Relaxed surfaces of FeAlLiH6 (R3)

Miller indices refer to the conventional cell with roughly a = 4.3 Å, c = 11.4 Å. A slab's termination, or an adsorbate's site, needn't be the most stable one. Unless it was free, the lattice is the bulk crystal's, which may come from another functional.

A (01-12) slab (8 Al, 8 Fe, 48 H and 8 Li atoms), relaxed in r2SCAN with the first 30 atoms held:
72
Lattice="4.5369 0 0 0 8.9621 0 0 0 26.8916" pbc="T T F"
H 1.497 0.957 11.532
H 3.731 1.429 11.466
H 1.497 5.438 11.532
H 3.731 5.911 11.466
Al 0.084 0 11.77
Fe 2.406 2.241 11.807
Al 0.084 4.481 11.77
Fe 2.406 6.722 11.807
H 1.114 3.136 12.084
H 1.114 7.617 12.084
H 3.246 3.542 12.165
H 3.246 8.023 12.165
H 2.445 1.75 13.318
Li 0.087 2.241 13.346
H 2.445 6.231 13.318
Li 0.087 6.722 13.346
H 0.169 0.388 13.446
H 0.169 4.869 13.446
H 3.821 3.197 14.72
H 1.518 3.67 14.654
H 3.821 7.678 14.72
H 1.518 8.151 14.654
Fe 0.193 0 14.995
Al 2.408 2.241 14.958
Fe 0.193 4.481 14.995
Al 2.408 6.722 14.958
H 3.438 0.896 15.272
H 3.438 5.377 15.272
H 1.033 1.302 15.352
H 1.033 5.783 15.352
H 4.215 0.853 7.762
H 0.165 7.815 7.965
H 3.133 3.459 8.134
H 1.328 8.953 8.396
H 3.002 5.491 8.504
H 0.728 3.359 8.774
Fe 4.176 4.461 8.805
H 3.064 8.472 8.8
Fe 4.508 8.919 9.009
Al 3.824 2.126 9.11
H 0.646 5.568 9.226
Al 3.759 6.811 9.435
H 0.67 1.125 9.669
Li 1.988 4.31 9.823
H 0.542 7.973 10.078
Li 2.218 0.063 10.18
H 2.344 2.374 10.207
H 3.807 4.055 10.183
H 2.215 6.964 10.283
H 2.643 7.56 16.51
H 0.14 4.21 16.58
Li 2.361 4.557 16.579
H 0.2 8.812 16.553
H 2.891 2.484 16.736
Li 2.198 0.33 16.822
Al 0.161 7.251 17.371
H 0.968 1.899 17.525
H 1.345 5.906 17.728
H 3.488 5.857 17.737
Fe 2.437 6.974 17.909
Fe 2.262 2.43 18.207
Al 0.121 3.41 18.218
H 1.939 3.927 18.165
H 1.416 8.067 18.391
H 2.617 0.973 18.451
H 3.515 7.934 18.54
Li 4.512 0.845 18.875
H 3.404 2.558 19.244
H 4.535 4.662 19.269
Li 2.719 4.887 19.442
H 2.321 6.638 19.403
H 1.448 2.347 19.539

A (01-12) slab (4 Al, 4 Fe, 24 H and 4 Li atoms), relaxed in r2SCAN with the first 14 atoms held:
36
Lattice="4.481 0 0 0 4.5369 0 0 0 25.7376" pbc="T T F"
H 1.853 2.271 10.385
H 3.052 3.62 11.594
H 3.524 1.386 11.66
Fe 2.241 2.295 11.934
Al 0 4.51 11.897
H 1.345 1.003 12.212
H 0.939 3.135 12.292
H 2.731 2.334 13.446
Li 2.241 4.513 13.473
H 4.093 0.058 13.573
H 0.811 1.407 14.782
H 1.284 3.71 14.848
Fe 0 0.082 15.122
Al 2.241 2.297 15.085
H 2.354 2.073 7.009
Li 2.259 0.076 7.128
H 4.201 4.5 7.236
H 1.246 3.646 8.432
H 0.726 1.316 8.538
Al 2.215 2.222 8.638
Fe 4.431 4.502 8.771
H 3.573 3.186 8.989
H 3.119 0.801 9.101
Li 4.467 2.171 10.23
H 0.5 4.503 10.285
H 3.197 0.943 15.528
H 3.564 3.348 15.469
H 0.736 0.247 16.512
Li 4.36 2.177 16.659
H 1.759 2.454 16.787
H 3.291 1.103 18.077
H 3.427 3.35 18.098
Al 0.215 4.517 18.062
Fe 2.181 2.305 18.275
H 1.036 1.285 18.815
H 1.24 3.455 18.92

A (20-25) slab (8 Al, 8 Fe, 48 H and 8 Li atoms), relaxed in r2SCAN with the first 31 atoms held:
72
Lattice="4.481 0 0 -2.2405 9.8688 0 0 0 27.0872" pbc="T T F"
Li 0 0.893 11.065
H -0.896 6.13 11.224
Fe 2.241 2.517 11.368
H -1.429 8.72 11.467
H 2.731 3.992 11.704
Al 2.241 5.571 12.144
H 0.939 9.277 12.108
H 3.524 2.027 12.182
Li 0 7.099 12.531
H 1.853 7.216 12.476
H 1.345 2.467 12.689
Fe 2.241 8.723 12.834
H 0.811 5.057 12.932
H 0.491 0.329 13.169
Al 0 1.908 13.609
H 3.179 5.614 13.574
H -0.957 8.233 13.648
H -0.388 3.553 13.941
Li 2.241 3.436 13.996
H 1.345 8.673 14.155
Fe 0 5.06 14.3
H 3.052 1.395 14.398
H 0.491 6.535 14.635
H 0.939 1.952 15.039
H 1.284 4.57 15.113
Al 0 8.114 15.075
H -0.388 9.759 15.407
Li 2.241 9.642 15.462
H -0.896 5.01 15.621
Fe 2.241 1.398 15.765
H -1.429 7.601 15.863
H 0.84 0.222 7.045
Li 0.365 9.778 7.295
H 1.919 8.693 7.797
H 3.782 1.146 7.938
H 0.595 3.612 8.173
Fe 0.352 0.076 8.488
H 0.839 6.674 8.595
H 1.408 1.154 8.711
H -0.662 9.086 8.683
Al 0.152 2.361 9.069
H -0.711 5.455 9.244
Al 2.348 7.525 9.235
Li 1.926 4.54 9.421
H 1.609 9.692 9.714
H 3.127 2.699 9.942
Fe 0.052 6.603 9.975
H 0.935 2.966 10.549
Al -0.09 9.079 10.476
H 1.12 5.569 10.709
H 0.976 7.628 10.682
H 2.023 0.94 11.005
H 3.656 1.191 16.288
H 2.384 2.899 16.255
Al 2.197 4.906 16.549
Li -0.016 2.889 16.581
H 0.704 7.879 16.552
H 1.424 0.973 16.978
Fe 2.04 7.995 17.296
H -1.981 9.45 17.34
H 1.911 6.353 17.522
Al 3.046 0.232 17.632
H 1.067 4.091 17.69
H 3.346 4.045 17.785
Fe 2.126 3.003 17.991
Li -0.111 6.927 17.969
H 0.877 2.206 18.312
H -1.402 7.999 18.423
H 1.106 8.351 18.535
H 3.011 1.571 18.707
H 1.585 3.155 19.422
H 2.362 3.626 19.397

A (2-1-13) slab (12 Al, 12 Fe, 72 H and 12 Li atoms), relaxed in r2SCAN with the first 46 atoms held:
108
Lattice="7.7614 0 0 -2.5871 8.6971 0 0 0 25.7628" pbc="T T F"
H 1.22 1.32 10.737
H -0.074 5.668 10.737
Fe 0 2.339 10.777
Fe -1.294 6.687 10.777
H 6.503 3.313 10.91
H 5.21 7.661 10.91
H 6.727 1.155 11.012
H 5.433 5.503 11.012
H 3.696 1.089 11.121
H 2.402 5.437 11.121
Li 2.587 3.22 11.307
Li 1.294 7.568 11.307
Al 5.174 3.991 11.771
Al 3.881 8.34 11.771
H 0.293 2.452 12.343
H -1 6.8 12.343
H 4.846 2.42 12.395
H 3.552 6.769 12.395
H 5.1 0.165 12.658
Fe 3.881 1.184 12.698
H 3.807 4.514 12.658
Fe 2.587 5.533 12.698
H 2.622 2.158 12.831
H 1.329 6.507 12.831
H 2.846 0 12.932
H 1.552 4.349 12.932
H 6.283 4.283 13.042
H 4.989 8.631 13.042
Li 6.468 2.065 13.227
Li 5.174 6.414 13.227
Al 1.294 2.837 13.691
Al 0 7.186 13.691
H 0.965 1.266 14.316
H 4.174 1.297 14.263
H -0.329 5.614 14.316
H 2.88 5.646 14.263
Fe 0 0.03 14.618
H -0.074 3.359 14.578
Fe -1.294 4.378 14.618
H -1.367 7.708 14.578
H 6.503 1.004 14.751
H 5.21 5.353 14.751
H 5.433 3.194 14.852
H 4.14 7.543 14.852
H 2.402 3.129 14.962
H 1.109 7.477 14.962
Li 3.281 5.197 7.106
Li 4.462 1.704 7.206
H 4.968 5.997 7.308
H 6.269 1.787 7.398
H 3.706 3.33 7.456
H 2.789 6.964 7.765
H 4.784 0.093 8.294
H 0.814 4.929 8.448
H 2.258 0.518 8.511
H 4.289 8.31 8.59
H 5.343 4.165 8.717
H 3.201 4.798 8.938
Al 4.785 5.961 8.946
Al 6.203 1.326 8.983
Fe 3.96 3.466 9.03
Fe 2.924 7.698 9.122
H 4.596 2.037 9.223
H -0.082 2.344 9.212
H 2.49 3.014 9.164
H -1.357 6.664 9.198
H 1.431 7.332 9.347
Li -0.691 4.299 9.438
Li -1.846 8.576 9.451
Al 1.513 5.63 9.717
Al 2.731 1.395 9.767
H 3.534 6.621 10.005
H 2.716 8.532 10.399
H 0.833 3.626 10.534
H 4.078 3.671 10.546
H -0.43 7.949 10.546
Li 2.705 0.857 15.207
Li 1.288 5.268 15.22
Al 3.93 6.055 15.657
Al 5.428 1.786 15.835
H 7.691 0.087 16.178
H 6.441 4.395 16.167
H 3.359 4.565 16.418
H 4.834 0.263 16.521
H 1.507 1.811 16.537
Fe 2.473 3.197 16.512
H 0.95 3.888 16.549
H 3.965 2.489 16.601
H 2.645 6.757 16.563
Fe 1.27 7.579 16.598
H 0.62 6.093 16.793
H 5.227 6.474 16.824
H -0.032 8.554 16.868
H 6.738 2.175 17.029
Al 0.976 0.081 17.447
Al -0.553 5.027 17.474
Fe 0.622 2.669 17.596
H 1.404 7.648 18.14
H 2.21 3.133 18.159
H -0.881 6.821 18.175
Li 3.141 7.717 18.153
Li 3.733 4.397 18.284
Fe 5.397 6.465 18.332
H 5.598 4.915 18.417
H 0.587 1.429 18.64
H -0.086 3.711 18.639
H 4.978 7.966 18.561
H 3.934 6.16 18.849

A (10-14) slab (5 Al, 5 Fe, 30 H and 5 Li atoms), relaxed in r2SCAN with the first 13 atoms held:
45
Lattice="4.481 0 0 0 6.3767 0 0 0 25.1213" pbc="T T F"
H 3.524 2.996 11.214
H 0.811 6.118 11.247
H 1.345 3.541 11.606
H 3.179 0.431 11.744
Fe 0 0.059 12.577
H 0.491 1.571 12.565
Al 0 3.209 12.63
H 4.093 4.886 12.575
Li 2.241 4.785 12.655
H 3.052 2.89 13.515
H 1.284 6.145 13.482
H 3.585 0.314 13.874
H 0.939 3.58 14.012
H 1.524 3.643 7.101
H 1.82 1.026 7.479
H 3.892 1.975 7.955
Li 0.941 5.268 7.967
Al 2.212 2.684 8.228
Fe 3.135 0.611 8.257
H 2.672 5.557 8.285
H 4.426 0.108 8.955
H 3.272 3.746 9.198
H 2.649 1.188 9.545
H 1.196 4.575 9.738
H 1.294 2.559 9.751
Al 2.391 5.966 10.278
Li 4.386 1.545 10.363
Fe 2.262 3.651 10.351
H 3.237 4.668 10.906
Li 0.641 1.332 14.578
H 2.194 4.919 14.698
H 2.347 1.868 14.753
Fe 2.421 3.41 14.81
Al 3.861 5.385 14.995
H 3.781 3.477 15.518
H 2.832 0.032 16.18
H 0.675 5.76 16.166
H 1.763 3.428 16.295
H 0.27 1.569 16.387
Al 2.873 1.959 16.441
Fe 4.14 0.266 16.979
Li 1.921 5.6 17.74
H 3.797 5.392 17.84
H 3.282 1.158 18.012
H 0.71 0.495 18.068
